Relaxed structures from a DFT study of Al in place of Hf paired with a vacancy of O at the 180° domain wall on (100) in polar orthorhombic (Pca21) HfO2

They can include metastable forms and reference structures, such as a clean host or a free molecule. Learned potentials proposed many of the starting structures, and made any amorphous part.

The defect with the wall at one place (AlHf63O127, charge +1), relaxed in r2SCAN+rVV10:
191
Lattice="5.0433 5.0175 0 -5.0433 5.0175 0 -0.0796 -0.0986 41.7542" pbc="T T T"
Hf 0.08 4.913 0.168
Hf 0.08 9.93 0.168
O -2.821 5.762 0.597
O 2.222 5.762 0.597
O -1.256 3.393 1.24
O -1.256 8.41 1.24
O 1.262 3.575 1.35
O 1.262 8.593 1.35
O -0.496 0.776 1.93
O -0.496 5.793 1.93
Hf -2.424 4.87 2.435
Hf 2.62 4.869 2.435
Hf 0.052 2.547 2.778
Hf 0.052 7.565 2.779
O -3.101 6.605 3.235
O 1.942 6.605 3.235
O -1.186 3.924 3.844
O 3.857 3.924 3.843
O -3.714 3.906 3.974
O 1.33 3.906 3.974
O -0.609 1.565 4.523
O -0.609 6.582 4.523
Hf -2.453 2.542 5.041
Hf -2.453 7.56 5.041
Hf 0.072 4.87 5.391
Hf 0.072 9.887 5.391
O -3.129 5.846 5.884
O 1.915 5.846 5.884
O -1.192 3.497 6.444
O -1.192 8.514 6.444
O 1.329 3.5 6.597
O 1.329 8.518 6.597
O -0.607 0.829 7.15
O -0.607 5.846 7.15
Hf -2.45 4.869 7.658
Hf 2.593 4.869 7.658
Hf 0.073 2.54 8.005
Hf 0.073 7.557 8.005
O -3.125 6.584 8.509
O 1.918 6.584 8.509
O -1.192 3.908 9.062
O 3.852 3.908 9.062
O -3.714 3.914 9.208
O 1.329 3.914 9.208
O -0.594 1.571 9.79
O -0.594 6.588 9.79
Hf -2.45 2.541 10.274
Hf -2.45 7.558 10.274
Hf 0.079 4.865 10.619
Hf 0.079 9.883 10.619
O -3.096 5.818 11.109
O 1.947 5.818 11.109
O -1.2 3.518 11.688
O -1.2 8.536 11.687
O 1.32 3.472 11.799
O 1.32 8.489 11.799
O -0.503 0.78 12.465
O -0.503 5.798 12.465
Hf -2.458 4.879 12.88
Hf 2.585 4.879 12.88
Hf 0.097 2.558 13.214
Hf 0.097 7.576 13.214
O -2.825 6.72 13.618
O 2.218 6.72 13.618
O -1.297 3.784 14.364
O 3.746 3.785 14.364
O -3.818 4.118 14.36
O 1.226 4.118 14.361
O 0.233 1.705 15.107
O 0.233 6.722 15.107
Hf 2.348 2.559 15.487
Hf 2.348 7.576 15.487
Hf -0.135 4.879 15.819
Hf 4.908 4.88 15.82
O -2.09 5.802 16.263
O 2.953 5.803 16.266
O 1.13 3.475 16.924
O 1.13 8.493 16.92
O -1.393 3.519 17.043
O -1.393 8.535 17.04
O 0.505 0.801 17.618
O 0.505 5.816 17.616
Hf -2.671 4.868 18.082
Hf 2.371 4.867 18.084
Hf -0.14 2.545 18.429
Hf -0.14 7.558 18.426
O -1.992 6.582 18.942
O 3.053 6.58 18.946
O -3.919 3.907 19.506
O 1.124 3.911 19.519
O -1.4 3.906 19.674
O 3.643 3.909 19.665
O 0.542 1.565 20.216
O 0.54 6.579 20.216
Hf 2.382 2.531 20.697
Hf 2.382 7.553 20.7
Hf -0.132 9.886 21.032
Hf -0.137 4.866 21.056
O -1.974 5.85 21.591
O 3.081 5.861 21.601
O 1.13 3.492 22.137
O 1.13 8.531 22.106
O -1.394 3.493 22.315
O -1.398 8.514 22.277
O 0.546 0.821 22.837
O 0.571 5.854 22.829
Hf -2.666 4.87 23.335
Hf 2.39 4.862 23.308
Hf -0.119 7.582 23.642
Hf -0.126 2.517 23.683
O -1.927 6.571 24.227
O 3.071 6.567 24.254
O -3.897 3.861 24.723
O 1.126 3.889 24.742
O -1.401 3.881 24.922
O 3.695 3.963 24.91
O 0.579 6.562 25.415
O 0.583 1.464 25.469
Hf 2.372 2.541 25.911
Hf 2.363 7.506 25.914
Al 4.828 4.94 25.995
Hf -0.2 4.905 26.235
O -1.953 5.879 26.849
O 3.414 5.89 26.863
O 0.958 3.505 27.346
O -4.235 4.185 27.367
O -1.593 3.508 27.518
O -1.589 8.41 27.497
O 0.771 6.071 27.877
Hf 2.426 4.902 28.469
Hf -2.666 4.896 28.576
Hf -0.17 7.645 28.788
Hf -0.247 2.688 28.911
O -1.882 6.561 29.384
O 3.13 6.562 29.432
O -3.896 3.861 29.902
O 1.106 3.943 29.914
O 3.65 3.936 30.046
O -1.393 3.921 30.068
O 0.677 1.399 30.24
O 0.546 6.588 30.577
Hf 2.412 2.557 31.096
Hf 2.344 7.524 31.159
Hf -0.123 4.921 31.496
Hf -0.122 9.886 31.459
O -1.97 5.866 31.963
O 3.112 5.853 31.978
O 1.121 3.488 32.479
O 1.112 8.534 32.519
O -1.386 8.519 32.643
O -1.404 3.519 32.669
O 0.574 0.892 33.113
O 0.585 5.872 33.2
Hf -2.656 4.881 33.744
Hf 2.402 4.861 33.75
Hf -0.144 2.551 34.085
Hf -0.138 7.564 34.102
O -1.966 6.587 34.575
O 3.076 6.575 34.577
O -3.926 3.927 35.116
O 1.121 3.917 35.112
O -1.4 3.916 35.278
O 3.646 3.914 35.275
O 0.551 1.553 35.803
O 0.546 6.583 35.828
Hf -2.661 2.549 36.363
Hf 2.378 2.546 36.363
Hf -0.142 4.879 36.713
Hf 4.903 4.88 36.715
O -1.986 5.85 37.194
O 3.061 5.852 37.195
O 1.117 3.507 37.738
O 1.119 8.526 37.742
O -1.408 3.497 37.877
O -1.409 8.514 37.875
O 0.508 0.819 38.472
O 0.505 5.831 38.478
Hf -2.646 4.866 38.978
Hf 2.396 4.866 38.977
Hf -0.178 2.546 39.32
Hf -0.178 7.562 39.319
O -2.109 6.646 39.785
O 2.934 6.646 39.785
O -3.856 3.835 40.369
O 1.188 3.834 40.368
O -1.335 4.028 40.477
O 3.708 4.028 40.475
O 0.209 1.646 41.119
O 0.209 6.665 41.121
Hf -2.677 2.497 41.589
Hf 2.367 2.497 41.588

The defect with the wall at one place (AlHf63O127, charge +1), relaxed in r2SCAN+rVV10:
191
Lattice="5.0433 5.0175 0 -5.0433 5.0175 0 -0.0796 -0.0986 41.7542" pbc="T T T"
Hf -4.945 4.922 0.17
Hf 0.098 4.922 0.17
O -2.794 5.772 0.622
O 2.25 5.772 0.622
O -1.241 3.396 1.266
O -1.241 8.413 1.266
O 1.278 3.585 1.375
O 1.278 8.602 1.375
O -0.473 0.777 1.957
O -0.473 5.795 1.957
Hf -2.403 4.876 2.438
Hf 2.641 4.876 2.438
Hf 0.069 2.554 2.78
Hf 0.069 7.572 2.78
O -3.084 6.608 3.264
O 1.959 6.608 3.264
O -1.169 3.927 3.866
O 3.875 3.927 3.865
O -3.696 3.913 4.002
O 1.348 3.912 4.002
O -0.593 1.571 4.548
O -0.593 6.588 4.548
Hf -2.436 2.545 5.044
Hf -2.435 7.562 5.044
Hf 0.087 4.874 5.393
Hf 0.087 9.892 5.393
O -3.119 5.858 5.918
O 1.924 5.857 5.915
O -1.177 3.504 6.467
O -1.177 8.523 6.463
O 1.346 3.507 6.631
O 1.346 8.524 6.628
O -0.601 0.838 7.171
O -0.602 5.853 7.17
Hf -2.435 4.876 7.665
Hf 2.608 4.878 7.663
Hf 0.081 2.548 8.009
Hf 0.081 7.56 8.007
O 1.914 6.575 8.548
O -3.132 6.573 8.553
O -1.179 3.911 9.088
O 3.864 3.908 9.075
O -3.699 3.914 9.249
O 1.343 3.912 9.259
O -0.611 1.564 9.792
O -0.608 6.577 9.793
Hf -2.441 2.536 10.282
Hf -2.441 7.558 10.284
Hf 0.081 4.873 10.638
Hf 0.077 9.893 10.613
O -3.143 5.869 11.192
O 1.91 5.859 11.181
O -1.184 3.501 11.715
O -1.184 8.54 11.682
O 1.339 3.499 11.899
O 1.343 8.52 11.862
O -0.605 0.83 12.417
O -0.63 5.862 12.412
Hf -2.446 4.867 12.893
Hf 2.61 4.876 12.918
Hf 0.064 7.587 13.224
Hf 0.072 2.521 13.265
O -3.128 6.571 13.839
O 1.872 6.576 13.812
O -1.18 3.893 14.325
O 3.84 3.862 14.299
O 1.346 3.887 14.504
O -3.751 3.967 14.495
O -0.634 6.568 15.002
O -0.636 1.466 15.053
Hf -2.425 2.546 15.495
Hf -2.417 7.516 15.495
Al -4.876 4.948 15.584
Hf 0.147 4.91 15.82
O -3.46 5.896 16.448
O 1.901 5.883 16.432
O -1.011 3.507 16.932
O 4.183 4.187 16.947
O 1.54 3.512 17.099
O 1.537 8.417 17.08
O -0.81 6.068 17.471
Hf -2.474 4.907 18.055
Hf 2.613 4.899 18.156
Hf 0.124 7.65 18.374
Hf 0.197 2.694 18.497
O -3.173 6.572 19.013
O 1.846 6.571 18.965
O 3.849 3.87 19.485
O -1.155 3.95 19.502
O -3.699 3.943 19.627
O 1.344 3.931 19.646
O -0.712 1.413 19.843
O -0.583 6.599 20.172
Hf -2.458 2.564 20.68
Hf -2.392 7.532 20.74
Hf -4.963 4.872 21.046
Hf 0.08 4.925 21.084
O 1.937 5.863 21.541
O -3.141 5.85 21.555
O -1.166 3.491 22.066
O -1.158 8.538 22.104
O 1.358 3.517 22.238
O 1.339 8.52 22.217
O -0.596 0.88 22.726
O -0.604 5.861 22.811
Hf -2.444 4.862 23.333
Hf 2.612 4.881 23.326
Hf 0.106 2.558 23.668
Hf 0.1 7.571 23.685
O -3.08 6.611 24.132
O 1.963 6.622 24.132
O -1.176 3.902 24.702
O 3.87 3.912 24.704
O -3.703 3.943 24.822
O 1.344 3.944 24.824
O -0.485 1.607 25.459
O -0.483 6.636 25.482
Hf -2.434 2.539 25.939
Hf -2.437 7.558 25.938
Hf -4.917 4.862 26.275
Hf 0.129 4.861 26.272
O -2.808 5.715 26.64
O 2.241 5.715 26.64
O 1.246 3.302 27.385
O -1.272 3.635 27.378
O 1.247 8.32 27.384
O -1.274 8.652 27.38
O 0.246 0.705 28.125
O 0.253 5.719 28.126
Hf -2.664 4.863 28.545
Hf 2.38 4.864 28.547
Hf -0.113 2.544 28.881
Hf -0.113 7.559 28.879
O -2.069 6.643 29.278
O 2.974 6.645 29.279
O -3.892 3.953 29.947
O 1.152 3.952 29.948
O -1.372 3.904 30.056
O 3.672 3.903 30.056
O 0.525 1.603 30.634
O 0.524 6.621 30.634
Hf -2.651 2.559 31.141
Hf 2.393 2.559 31.142
Hf -0.123 4.883 31.487
Hf 4.92 4.883 31.486
O -1.98 5.85 31.951
O 3.063 5.85 31.951
O 1.14 3.506 32.538
O 1.14 8.524 32.538
O -1.382 3.515 32.682
O -1.382 8.533 32.683
O 0.551 0.839 33.233
O 0.552 5.857 33.233
Hf -2.647 4.88 33.755
Hf 2.396 4.88 33.755
Hf -0.126 2.551 34.102
Hf -0.126 7.569 34.102
O -1.969 6.595 34.592
O 3.074 6.595 34.592
O -3.906 3.924 35.149
O 1.138 3.924 35.149
O -1.384 3.924 35.301
O 3.659 3.924 35.301
O 0.552 1.574 35.858
O 0.552 6.592 35.858
Hf -2.649 2.553 36.369
Hf 2.394 2.553 36.369
Hf -0.125 4.881 36.719
Hf 4.918 4.881 36.719
O -1.971 5.855 37.219
O 3.073 5.855 37.219
O 1.135 3.514 37.77
O 1.135 8.531 37.77
O -1.392 3.499 37.901
O -1.392 8.517 37.901
O 0.522 0.817 38.507
O 0.522 5.834 38.507
Hf -2.63 4.873 38.981
Hf 2.413 4.873 38.981
Hf -0.157 2.551 39.324
Hf -0.157 7.569 39.324
O -2.087 6.649 39.811
O 2.957 6.649 39.811
O -3.839 3.843 40.394
O 1.204 3.843 40.394
O -1.32 4.031 40.502
O 3.723 4.031 40.502
O 0.235 1.657 41.147
O 0.235 6.674 41.147
Hf -2.658 2.506 41.591
Hf 2.385 2.507 41.591

The defect with the wall at one place (AlHf63O127, charge +1), relaxed in r2SCAN+rVV10:
191
Lattice="5.0433 5.0175 0 -5.0433 5.0175 0 -0.0796 -0.0986 41.7542" pbc="T T T"
Hf 0.083 4.912 0.171
Hf 0.083 9.93 0.171
O -2.813 5.763 0.612
O 2.23 5.762 0.612
O -1.255 3.39 1.255
O -1.255 8.407 1.255
O 1.264 3.576 1.364
O 1.264 8.593 1.364
O -0.49 0.772 1.946
O -0.49 5.789 1.946
Hf -2.419 4.868 2.438
Hf 2.624 4.868 2.438
Hf 0.055 2.546 2.781
Hf 0.055 7.564 2.781
O -3.097 6.603 3.251
O 1.946 6.603 3.251
O -1.183 3.921 3.857
O 3.86 3.921 3.857
O -3.71 3.906 3.988
O 1.333 3.906 3.989
O -0.604 1.564 4.539
O -0.604 6.582 4.539
Hf -2.45 2.539 5.044
Hf -2.449 7.557 5.044
Hf 0.075 4.867 5.394
Hf 0.075 9.885 5.393
O -3.126 5.846 5.9
O 1.917 5.845 5.9
O -1.189 3.496 6.457
O -1.19 8.514 6.457
O 1.332 3.497 6.611
O 1.332 8.515 6.61
O -0.604 0.826 7.167
O -0.604 5.843 7.167
Hf -2.448 4.868 7.661
Hf 2.596 4.869 7.661
Hf 0.074 2.539 8.008
Hf 0.074 7.557 8.008
O -3.123 6.581 8.525
O 1.919 6.581 8.526
O -1.19 3.905 9.076
O 3.853 3.905 9.076
O -3.713 3.914 9.221
O 1.331 3.913 9.222
O -0.592 1.57 9.807
O -0.592 6.588 9.807
Hf -2.449 2.538 10.276
Hf -2.448 7.556 10.276
Hf 0.08 4.862 10.621
Hf 0.079 9.879 10.622
O -3.097 5.817 11.125
O 1.948 5.817 11.125
O -1.199 3.516 11.704
O -1.2 8.535 11.703
O 1.321 3.47 11.814
O 1.321 8.485 11.81
O -0.503 0.78 12.483
O -0.501 5.793 12.479
Hf -2.456 4.877 12.881
Hf 2.584 4.878 12.885
Hf 0.097 2.559 13.218
Hf 0.093 7.573 13.218
O -2.819 6.718 13.631
O 2.218 6.716 13.639
O -1.297 3.783 14.385
O 3.746 3.789 14.377
O -3.817 4.117 14.366
O 1.226 4.118 14.383
O 0.241 1.708 15.123
O 0.224 6.721 15.121
Hf 2.347 2.554 15.491
Hf 2.35 7.581 15.491
Hf -0.138 4.879 15.837
Hf 4.913 4.881 15.812
O -2.096 5.799 16.289
O 2.964 5.816 16.295
O 1.134 3.466 16.948
O 1.134 8.506 16.917
O -1.395 8.535 17.04
O -1.391 3.514 17.08
O 0.493 0.79 17.636
O 0.523 5.825 17.626
Hf -2.682 4.868 18.107
Hf 2.377 4.861 18.076
Hf -0.129 7.588 18.414
Hf -0.131 2.524 18.454
O -1.957 6.586 18.967
O 3.045 6.58 18.997
O -3.908 3.875 19.514
O 1.121 3.901 19.525
O -1.407 3.881 19.687
O 3.688 3.962 19.674
O 0.568 1.475 20.243
O 0.561 6.575 20.19
Hf 2.365 2.544 20.68
Hf 2.358 7.504 20.679
Al 4.833 4.936 20.755
Hf -0.202 4.904 21.005
O -1.963 5.875 21.606
O 3.394 5.881 21.613
O 0.958 3.505 22.119
O -4.246 4.198 22.148
O -1.595 3.506 22.284
O -1.592 8.404 22.265
O 0.765 6.069 22.648
Hf 2.426 4.902 23.234
Hf -2.666 4.897 23.343
Hf -0.169 7.648 23.556
Hf -0.245 2.691 23.682
O -1.881 6.561 24.15
O 3.133 6.561 24.195
O -3.893 3.862 24.673
O 1.109 3.945 24.684
O -1.391 3.921 24.837
O 3.652 3.935 24.814
O 0.679 1.401 25.009
O 0.548 6.59 25.345
Hf 2.414 2.558 25.864
Hf 2.347 7.524 25.926
Hf -0.118 9.885 26.226
Hf -0.119 4.922 26.265
O -1.965 5.868 26.732
O 3.118 5.855 26.745
O 1.125 3.488 27.247
O 1.117 8.534 27.287
O -1.401 3.522 27.44
O -1.382 8.521 27.413
O 0.581 0.893 27.878
O 0.594 5.874 27.965
Hf -2.652 4.883 28.512
Hf 2.407 4.862 28.519
Hf -0.137 2.551 28.852
Hf -0.131 7.564 28.869
O -1.955 6.584 29.345
O 3.086 6.572 29.347
O -3.92 3.928 29.883
O 1.126 3.917 29.88
O -1.395 3.911 30.054
O 3.651 3.91 30.05
O 0.565 1.55 30.561
O 0.56 6.581 30.586
Hf -2.652 2.547 31.135
Hf 2.387 2.544 31.134
Hf -0.136 4.881 31.478
Hf 4.909 4.882 31.481
O -1.969 5.856 31.965
O 3.077 5.858 31.966
O 1.123 3.504 32.503
O 1.125 8.523 32.507
O -1.395 3.51 32.674
O -1.396 8.527 32.672
O 0.555 0.847 33.204
O 0.552 5.859 33.21
Hf -2.657 4.873 33.754
Hf 2.386 4.873 33.752
Hf -0.141 2.542 34.098
Hf -0.141 7.559 34.097
O -1.976 6.584 34.586
O 3.068 6.583 34.586
O -3.922 3.914 35.129
O 1.122 3.913 35.129
O -1.399 3.914 35.292
O 3.644 3.914 35.291
O 0.543 1.561 35.84
O 0.542 6.58 35.841
Hf -2.663 2.546 36.368
Hf 2.381 2.546 36.368
Hf -0.141 4.875 36.717
Hf 4.902 4.875 36.717
O -1.984 5.848 37.208
O 3.059 5.848 37.208
O 1.12 3.507 37.756
O 1.12 8.524 37.756
O -1.407 3.493 37.892
O -1.407 8.51 37.891
O 0.507 0.811 38.493
O 0.507 5.829 38.493
Hf -2.645 4.865 38.981
Hf 2.398 4.865 38.981
Hf -0.174 2.543 39.323
Hf -0.174 7.561 39.323
O -2.104 6.643 39.8
O 2.939 6.643 39.8
O -3.854 3.834 40.383
O 1.189 3.834 40.383
O -1.334 4.024 40.492
O 3.709 4.024 40.492
O 0.216 1.647 41.136
O 0.216 6.665 41.136
Hf -2.674 2.498 41.591
Hf 2.37 2.498 41.591

The defect with the wall at one place (AlHf63O127, charge +1), relaxed in r2SCAN+rVV10:
191
Lattice="5.0433 5.0175 0 -5.0433 5.0175 0 -0.0796 -0.0986 41.7542" pbc="T T T"
Hf 0.083 4.914 0.171
Hf 0.083 9.932 0.171
O -2.812 5.765 0.612
O 2.231 5.765 0.612
O -1.254 3.392 1.256
O -1.254 8.41 1.256
O 1.265 3.578 1.365
O 1.265 8.596 1.365
O -0.489 0.775 1.946
O -0.489 5.792 1.946
Hf -2.418 4.872 2.438
Hf 2.625 4.872 2.438
Hf 0.056 2.549 2.781
Hf 0.056 7.567 2.781
O -3.097 6.606 3.252
O 1.946 6.606 3.252
O -1.182 3.925 3.857
O 3.861 3.925 3.857
O -3.709 3.909 3.99
O 1.334 3.909 3.99
O -0.605 1.567 4.538
O -0.605 6.585 4.538
Hf -2.448 2.544 5.044
Hf -2.448 7.561 5.044
Hf 0.076 4.872 5.393
Hf 0.076 9.889 5.393
O -3.128 5.852 5.903
O 1.916 5.852 5.903
O -1.188 3.501 6.457
O -1.188 8.519 6.457
O 1.334 3.504 6.615
O 1.334 8.521 6.615
O -0.608 0.833 7.162
O -0.608 5.851 7.162
Hf -2.446 4.874 7.662
Hf 2.598 4.874 7.662
Hf 0.074 2.543 8.008
Hf 0.074 7.561 8.007
O -3.13 6.581 8.531
O 1.912 6.58 8.532
O -1.188 3.911 9.075
O 3.855 3.911 9.075
O -3.71 3.915 9.233
O 1.334 3.915 9.235
O -0.606 1.566 9.789
O -0.606 6.583 9.789
Hf -2.448 2.541 10.278
Hf -2.447 7.559 10.279
Hf 0.077 4.872 10.624
Hf 0.076 9.889 10.624
O -3.125 5.848 11.151
O 1.919 5.848 11.153
O -1.188 3.506 11.698
O -1.188 8.524 11.697
O 1.334 3.498 11.847
O 1.333 8.511 11.843
O -0.591 0.824 12.432
O -0.591 5.839 12.43
Hf -2.447 4.871 12.892
Hf 2.597 4.872 12.896
Hf 0.081 2.551 13.238
Hf 0.082 7.563 13.239
O -3.094 6.609 13.746
O 1.948 6.608 13.755
O -1.198 3.894 14.33
O 3.846 3.886 14.322
O -3.721 3.943 14.429
O 1.323 3.942 14.445
O -0.491 1.622 15.101
O -0.504 6.623 15.107
Hf -2.45 2.536 15.501
Hf -2.459 7.537 15.5
Hf 0.092 4.848 15.848
Hf 0.089 9.87 15.824
O -2.833 5.705 16.267
O 2.254 5.713 16.267
O 1.231 3.282 17.011
O -1.294 3.617 17.022
O 1.23 8.312 16.983
O -1.298 8.631 16.988
O 0.212 0.673 17.741
O 0.261 5.705 17.745
Hf -2.716 4.843 18.126
Hf 2.352 4.829 18.101
Hf -0.129 7.568 18.425
Hf -0.127 2.507 18.465
O -2.057 6.62 18.906
O 2.953 6.608 18.945
O -3.92 3.905 19.554
O 1.121 3.92 19.559
O -1.407 3.857 19.677
O 3.682 3.932 19.672
O 0.519 6.605 20.224
O 0.532 1.496 20.262
Hf 2.356 2.54 20.685
Al 4.838 4.919 20.735
Hf 2.35 7.492 20.676
Hf -0.206 4.891 21.006
O -1.984 5.858 21.582
O 3.35 5.855 21.578
O 0.957 3.493 22.128
O -4.266 4.208 22.166
O -1.595 3.498 22.279
O -1.596 8.391 22.267
O 0.742 6.044 22.661
Hf 2.421 4.893 23.23
Hf -2.668 4.89 23.336
Hf -0.172 7.645 23.557
Hf -0.242 2.689 23.689
O -1.891 6.556 24.144
O 3.131 6.556 24.182
O -3.89 3.86 24.676
O 1.111 3.943 24.69
O -1.391 3.918 24.838
O 3.653 3.929 24.814
O 0.673 1.403 25.02
O 0.544 6.589 25.349
Hf 2.415 2.553 25.865
Hf 2.347 7.519 25.924
Hf -0.117 9.88 26.227
Hf -0.118 4.918 26.266
O 3.116 5.849 26.742
O -1.965 5.863 26.732
O 1.126 3.483 27.249
O 1.119 8.528 27.288
O -1.4 3.517 27.439
O -1.381 8.517 27.415
O 0.58 0.886 27.882
O 0.593 5.868 27.967
Hf -2.651 4.878 28.513
Hf 2.408 4.858 28.519
Hf -0.136 2.547 28.852
Hf -0.13 7.56 28.87
O -1.955 6.58 29.346
O 3.087 6.569 29.347
O -3.92 3.924 29.885
O 1.127 3.914 29.881
O -1.394 3.907 30.055
O 3.652 3.906 30.051
O 0.566 1.547 30.562
O 0.561 6.578 30.588
Hf -2.652 2.544 31.135
Hf 2.387 2.541 31.135
Hf -0.136 4.878 31.479
Hf 4.91 4.879 31.481
O -1.968 5.853 31.965
O 3.078 5.855 31.967
O 1.124 3.502 32.504
O 1.126 8.521 32.508
O -1.395 3.507 32.675
O -1.396 8.525 32.673
O 0.555 0.845 33.205
O 0.552 5.857 33.211
Hf -2.656 4.871 33.754
Hf 2.386 4.872 33.753
Hf -0.141 2.541 34.098
Hf -0.141 7.557 34.097
O -1.975 6.583 34.587
O 3.068 6.582 34.587
O -3.922 3.913 35.13
O 1.122 3.912 35.13
O -1.399 3.913 35.293
O 3.645 3.914 35.292
O 0.543 1.561 35.841
O 0.543 6.579 35.842
Hf -2.663 2.545 36.369
Hf 2.38 2.546 36.368
Hf -0.141 4.875 36.718
Hf 4.902 4.874 36.717
O -1.984 5.848 37.209
O 3.059 5.848 37.209
O 1.12 3.507 37.757
O 1.12 8.524 37.757
O -1.407 3.493 37.892
O -1.407 8.51 37.892
O 0.507 0.812 38.494
O 0.507 5.829 38.494
Hf -2.645 4.866 38.981
Hf 2.398 4.866 38.981
Hf -0.174 2.544 39.323
Hf -0.174 7.562 39.324
O -2.104 6.644 39.801
O 2.939 6.644 39.801
O -3.854 3.835 40.384
O 1.189 3.836 40.384
O -1.334 4.026 40.492
O 3.709 4.026 40.492
O 0.216 1.649 41.136
O 0.216 6.667 41.136
Hf -2.673 2.5 41.592
Hf 2.37 2.5 41.592

The defect with the wall at one place (AlHf63O127, charge +1), relaxed in r2SCAN+rVV10:
191
Lattice="5.0433 5.0175 0 -5.0433 5.0175 0 -0.0796 -0.0986 41.7542" pbc="T T T"
Hf -4.936 4.932 0.167
Hf 0.107 4.932 0.167
O -2.797 5.776 0.609
O 2.246 5.776 0.609
O -1.24 3.402 1.252
O -1.24 8.419 1.252
O 1.279 3.589 1.363
O 1.279 8.607 1.363
O -0.479 0.783 1.941
O -0.479 5.8 1.941
Hf -2.407 4.878 2.434
Hf 2.636 4.878 2.434
Hf 0.063 2.558 2.776
Hf 0.062 7.575 2.776
O -3.094 6.609 3.246
O 1.949 6.609 3.246
O -1.181 3.926 3.854
O 3.862 3.926 3.854
O -3.708 3.911 3.989
O 1.336 3.911 3.989
O -0.607 1.568 4.531
O -0.607 6.586 4.531
Hf -2.453 2.54 5.04
Hf -2.453 7.558 5.04
Hf 0.068 4.87 5.389
Hf 0.068 9.888 5.389
O -3.139 5.851 5.898
O 1.905 5.851 5.898
O -1.2 3.497 6.452
O -1.2 8.514 6.452
O 1.32 3.5 6.614
O 1.32 8.518 6.614
O -0.628 0.827 7.153
O -0.628 5.845 7.153
Hf -2.464 4.867 7.658
Hf 2.58 4.867 7.659
Hf 0.051 2.536 8.002
Hf 0.051 7.554 8.002
O -3.162 6.565 8.528
O 1.881 6.565 8.528
O -1.217 3.897 9.069
O 3.827 3.897 9.069
O -3.737 3.899 9.239
O 1.306 3.899 9.238
O -0.646 1.548 9.774
O -0.646 6.566 9.774
Hf -2.482 2.521 10.277
Hf -2.482 7.539 10.276
Hf 0.034 4.856 10.618
Hf 0.035 9.874 10.619
O -3.179 5.841 11.156
O 1.863 5.84 11.155
O -1.231 3.489 11.689
O -1.231 8.506 11.688
O 1.289 3.483 11.862
O 1.289 8.502 11.863
O -0.666 0.816 12.398
O -0.666 5.833 12.397
Hf -2.497 4.854 12.895
Hf 2.546 4.853 12.893
Hf 0.019 2.523 13.237
Hf 0.018 7.538 13.236
O -3.203 6.545 13.785
O 1.843 6.546 13.78
O -1.249 3.877 14.311
O 3.794 3.877 14.308
O -3.77 3.884 14.489
O 1.273 3.888 14.486
O -0.685 1.529 15.021
O -0.683 6.548 15.021
Hf -2.516 2.502 15.509
Hf 2.527 2.507 15.515
Hf 0.001 4.843 15.859
Hf 0 9.857 15.851
O -3.219 5.83 16.42
O 1.823 5.833 16.415
O -1.267 3.476 16.928
O -1.264 8.5 16.924
O 1.254 3.457 17.106
O 1.259 8.483 17.116
O -0.702 0.8 17.645
O -0.71 5.826 17.652
Hf -2.526 4.826 18.129
Hf 2.516 4.843 18.138
Hf -0.023 2.497 18.47
Hf -0.016 7.54 18.483
O -3.251 6.516 19.061
O 1.774 6.525 19.076
O -1.269 3.837 19.526
O 3.76 3.848 19.543
O 1.26 3.868 19.673
O -3.83 3.906 19.764
O -0.716 1.439 20.301
O -0.772 6.534 20.269
Hf 2.482 2.471 20.695
Hf -2.481 2.514 20.762
Al -4.999 4.893 20.773
Hf 0.076 4.876 21.05
O -3.579 5.801 21.699
O 1.835 5.84 21.701
O -1.137 3.585 22.114
O -0.975 9.043 22.14
O 1.374 3.443 22.206
O 1.496 8.281 22.4
O -0.659 5.954 22.806
Hf 2.594 4.843 23.311
Hf -2.486 4.917 23.262
Hf 0.018 7.695 23.564
Hf 0.151 2.605 23.701
O -1.6 1.493 23.937
O -2.816 6.783 24.026
O 1.248 4.118 24.721
O -3.799 4.192 24.739
O -1.233 3.906 24.776
O -1.263 8.759 24.829
O 0.758 6.647 25.181
O 0.383 1.781 25.588
Hf -2.508 2.625 25.875
Hf 2.374 2.573 25.95
Hf -0.004 4.968 26.236
Hf -0.068 9.946 26.256
O -1.848 5.913 26.631
O 3.074 5.874 26.671
O 1.207 3.58 27.322
O 1.239 8.535 27.259
O -1.293 3.584 27.416
O -1.305 8.613 27.458
O 0.624 5.935 27.941
O 0.66 0.867 27.984
Hf -2.564 4.907 28.512
Hf 2.466 4.931 28.528
Hf -0.048 2.59 28.863
Hf -0.053 7.625 28.857
O -1.897 6.633 29.316
O 3.158 6.644 29.324
O -3.827 3.97 29.887
O 1.204 3.972 29.896
O -1.312 3.956 30.048
O 3.727 3.956 30.064
O 0.625 1.612 30.59
O 0.632 6.624 30.577
Hf -2.58 2.593 31.135
Hf 2.462 2.59 31.134
Hf -0.062 4.926 31.479
Hf -0.064 9.944 31.481
O -1.903 5.896 31.958
O 3.139 5.897 31.961
O 1.194 3.543 32.508
O 1.192 8.561 32.505
O -1.328 3.551 32.671
O -1.328 8.569 32.676
O 0.616 0.881 33.214
O 0.616 5.9 33.21
Hf -2.596 4.909 33.752
Hf 2.447 4.908 33.753
Hf -0.082 2.579 34.097
Hf -0.082 7.596 34.097
O -1.919 6.62 34.585
O 3.124 6.621 34.585
O -3.866 3.948 35.128
O 1.177 3.949 35.129
O -1.345 3.949 35.29
O 3.698 3.948 35.292
O 0.592 1.595 35.843
O 0.592 6.612 35.842
Hf -2.614 2.577 36.366
Hf 2.429 2.578 36.367
Hf -0.094 4.908 36.716
Hf 4.949 4.908 36.716
O -1.941 5.877 37.209
O 3.103 5.877 37.209
O 1.161 3.534 37.754
O 1.161 8.552 37.753
O -1.365 3.522 37.889
O -1.365 8.54 37.89
O 0.547 0.838 38.495
O 0.547 5.856 38.495
Hf -2.609 4.888 38.979
Hf 2.434 4.888 38.979
Hf -0.141 2.568 39.321
Hf -0.141 7.585 39.321
O -2.071 6.666 39.8
O 2.972 6.666 39.8
O -3.824 3.855 40.38
O 1.219 3.855 40.38
O -1.306 4.047 40.49
O 3.738 4.047 40.49
O 0.245 1.668 41.134
O 0.245 6.686 41.134
Hf -2.654 2.512 41.588
Hf 2.389 2.512 41.588
